Relaxed structures from a DFT study of Y on Ni's site in Ni (Fm-3m)

They can include metastable forms and reference structures, such as a clean host or a free molecule. Learned potentials proposed many of the starting structures, and made any amorphous part.

A periodic cell (Ni107Y, net moment 67.5 μB), relaxed in RPBE:
108
Lattice="0 -10.6589 0 -10.6589 0 0 0 0 -10.6589" pbc="T T T"
Ni -7.123 -8.882 -8.882
Ni -3.536 -8.882 -8.882
Y 0 -8.882 -8.882
Ni -5.329 -7.106 -8.882
Ni -8.792 -7.016 -8.882
Ni -1.867 -7.016 -8.882
Ni -7.066 -5.289 -8.882
Ni -3.593 -5.289 -8.882
Ni 0 -5.346 -8.882
Ni -8.882 -3.553 -8.882
Ni -5.329 -3.553 -8.882
Ni -1.777 -3.553 -8.882
Ni -7.066 -1.817 -8.882
Ni -3.593 -1.817 -8.882
Ni 0 -1.76 -8.882
Ni -8.792 -0.09 -8.882
Ni -1.867 -0.09 -8.882
Ni -5.329 0 -8.882
Ni -5.329 -8.882 -7.106
Ni -7.087 -7.094 -7.094
Ni -3.572 -7.094 -7.094
Ni -8.87 -5.311 -7.094
Ni -5.329 -5.324 -7.095
Ni -1.789 -5.311 -7.094
Ni -7.101 -3.553 -7.095
Ni -3.558 -3.553 -7.095
Ni 0 -3.553 -7.106
Ni -8.87 -1.795 -7.094
Ni -5.329 -1.782 -7.095
Ni -1.789 -1.795 -7.094
Ni -7.087 -0.012 -7.094
Ni -3.572 -0.012 -7.094
Ni -8.792 -8.882 -7.016
Ni -1.867 -8.882 -7.016
Ni 0 -7.016 -7.016
Ni 0 -0.09 -7.016
Ni -7.066 -8.882 -5.289
Ni -3.593 -8.882 -5.289
Ni 0 -8.882 -5.346
Ni -8.87 -7.094 -5.311
Ni -5.329 -7.095 -5.324
Ni -1.789 -7.094 -5.311
Ni -7.101 -5.324 -5.324
Ni -3.558 -5.324 -5.324
Ni 0 -5.289 -5.289
Ni -8.872 -3.553 -5.324
Ni -5.329 -3.553 -5.324
Ni -1.787 -3.553 -5.324
Ni -7.101 -1.782 -5.324
Ni -3.558 -1.782 -5.324
Ni 0 -1.817 -5.289
Ni -8.87 -0.012 -5.311
Ni -5.329 -0.011 -5.324
Ni -1.789 -0.012 -5.311
Ni -8.882 -8.882 -3.553
Ni -5.329 -8.882 -3.553
Ni -1.777 -8.882 -3.553
Ni -7.101 -7.095 -3.553
Ni -3.558 -7.095 -3.553
Ni 0 -7.106 -3.553
Ni -8.872 -5.324 -3.553
Ni -5.329 -5.324 -3.553
Ni -1.787 -5.324 -3.553
Ni -7.101 -3.553 -3.553
Ni -3.558 -3.553 -3.553
Ni 0 -3.553 -3.553
Ni -8.872 -1.782 -3.553
Ni -5.329 -1.782 -3.553
Ni -1.787 -1.782 -3.553
Ni -7.101 -0.011 -3.553
Ni -3.558 -0.011 -3.553
Ni 0 0 -3.553
Ni -7.066 -8.882 -1.817
Ni -3.593 -8.882 -1.817
Ni 0 -8.882 -1.76
Ni -8.87 -7.094 -1.795
Ni -5.329 -7.095 -1.782
Ni -1.789 -7.094 -1.795
Ni -7.101 -5.324 -1.782
Ni -3.558 -5.324 -1.782
Ni 0 -5.289 -1.817
Ni -8.872 -3.553 -1.782
Ni -5.329 -3.553 -1.782
Ni -1.787 -3.553 -1.782
Ni -7.101 -1.782 -1.782
Ni -3.558 -1.782 -1.782
Ni 0 -1.817 -1.817
Ni -8.87 -0.012 -1.795
Ni -5.329 -0.011 -1.782
Ni -1.789 -0.012 -1.795
Ni -8.792 -8.882 -0.09
Ni -1.867 -8.882 -0.09
Ni 0 -7.016 -0.09
Ni 0 -0.09 -0.09
Ni -5.329 -8.882 0
Ni -7.087 -7.094 -0.012
Ni -3.572 -7.094 -0.012
Ni -8.87 -5.311 -0.012
Ni -5.329 -5.324 -0.011
Ni -1.789 -5.311 -0.012
Ni -7.101 -3.553 -0.011
Ni -3.558 -3.553 -0.011
Ni 0 -3.553 0
Ni -8.87 -1.795 -0.012
Ni -5.329 -1.782 -0.011
Ni -1.789 -1.795 -0.012
Ni -7.087 -0.012 -0.012
Ni -3.572 -0.012 -0.012

A periodic cell (Ni107Y, net moment 63.9 μB), relaxed in PBEsol:
108
Lattice="0 -10.388 0 -10.388 0 0 0 0 -10.388" pbc="T T T"
Ni -6.939 -8.657 -8.657
Ni -3.449 -8.657 -8.657
Y 0 -8.657 -8.657
Ni -5.194 -6.925 -8.657
Ni -8.573 -6.842 -8.657
Ni -1.815 -6.842 -8.657
Ni -6.889 -5.157 -8.657
Ni -3.499 -5.157 -8.657
Ni 0 -5.208 -8.657
Ni -8.656 -3.463 -8.657
Ni -5.194 -3.463 -8.657
Ni -1.732 -3.463 -8.657
Ni -6.889 -1.768 -8.657
Ni -3.499 -1.768 -8.657
Ni 0 -1.718 -8.657
Ni -8.573 -0.084 -8.657
Ni -1.815 -0.084 -8.657
Ni -5.194 0 -8.657
Ni -5.194 -8.657 -6.925
Ni -6.907 -6.913 -6.913
Ni -3.481 -6.913 -6.913
Ni -8.645 -5.176 -6.913
Ni -5.194 -5.189 -6.915
Ni -1.743 -5.176 -6.913
Ni -6.92 -3.463 -6.915
Ni -3.468 -3.463 -6.915
Ni 0 -3.463 -6.925
Ni -8.645 -1.749 -6.913
Ni -5.194 -1.737 -6.915
Ni -1.743 -1.749 -6.913
Ni -6.907 -0.012 -6.913
Ni -3.481 -0.012 -6.913
Ni -8.573 -8.657 -6.842
Ni -1.815 -8.657 -6.842
Ni 0 -6.842 -6.842
Ni 0 -0.084 -6.842
Ni -6.889 -8.657 -5.157
Ni -3.499 -8.657 -5.157
Ni 0 -8.657 -5.208
Ni -8.645 -6.913 -5.176
Ni -5.194 -6.915 -5.189
Ni -1.743 -6.913 -5.176
Ni -6.92 -5.189 -5.189
Ni -3.468 -5.189 -5.189
Ni 0 -5.157 -5.157
Ni -8.647 -3.463 -5.189
Ni -5.194 -3.463 -5.189
Ni -1.742 -3.463 -5.189
Ni 0 -1.768 -5.157
Ni -6.92 -1.737 -5.189
Ni -3.468 -1.737 -5.189
Ni -8.645 -0.012 -5.176
Ni -5.194 -0.01 -5.189
Ni -1.743 -0.012 -5.176
Ni -8.656 -8.657 -3.463
Ni -5.194 -8.657 -3.463
Ni -1.732 -8.657 -3.463
Ni -6.92 -6.915 -3.463
Ni -3.468 -6.915 -3.463
Ni 0 -6.925 -3.463
Ni -8.647 -5.189 -3.463
Ni -5.194 -5.189 -3.463
Ni -1.742 -5.189 -3.463
Ni -6.92 -3.463 -3.463
Ni -3.468 -3.463 -3.463
Ni 0 -3.463 -3.463
Ni -8.647 -1.737 -3.463
Ni -5.194 -1.736 -3.463
Ni -1.742 -1.737 -3.463
Ni -6.92 -0.01 -3.463
Ni -3.468 -0.01 -3.463
Ni 0 0 -3.463
Ni -6.889 -8.657 -1.768
Ni -3.499 -8.657 -1.768
Ni 0 -5.157 -1.768
Ni 0 -1.768 -1.768
Ni 0 -8.657 -1.718
Ni -8.645 -6.913 -1.749
Ni -5.194 -6.915 -1.737
Ni -1.743 -6.913 -1.749
Ni -6.92 -5.189 -1.737
Ni -3.468 -5.189 -1.737
Ni -8.647 -3.463 -1.737
Ni -5.194 -3.463 -1.736
Ni -1.742 -3.463 -1.737
Ni -6.92 -1.737 -1.737
Ni -3.468 -1.737 -1.737
Ni -8.645 -0.012 -1.749
Ni -5.194 -0.01 -1.737
Ni -1.743 -0.012 -1.749
Ni -8.573 -8.657 -0.084
Ni -1.815 -8.657 -0.084
Ni 0 -6.842 -0.084
Ni 0 -0.084 -0.084
Ni -5.194 -8.657 0
Ni -6.907 -6.913 -0.012
Ni -3.481 -6.913 -0.012
Ni -8.645 -5.176 -0.012
Ni -5.194 -5.189 -0.01
Ni -1.743 -5.176 -0.012
Ni -6.92 -3.463 -0.01
Ni -3.468 -3.463 -0.01
Ni 0 -3.463 0
Ni -8.645 -1.749 -0.012
Ni -5.194 -1.737 -0.01
Ni -1.743 -1.749 -0.012
Ni -6.907 -0.012 -0.012
Ni -3.481 -0.012 -0.012
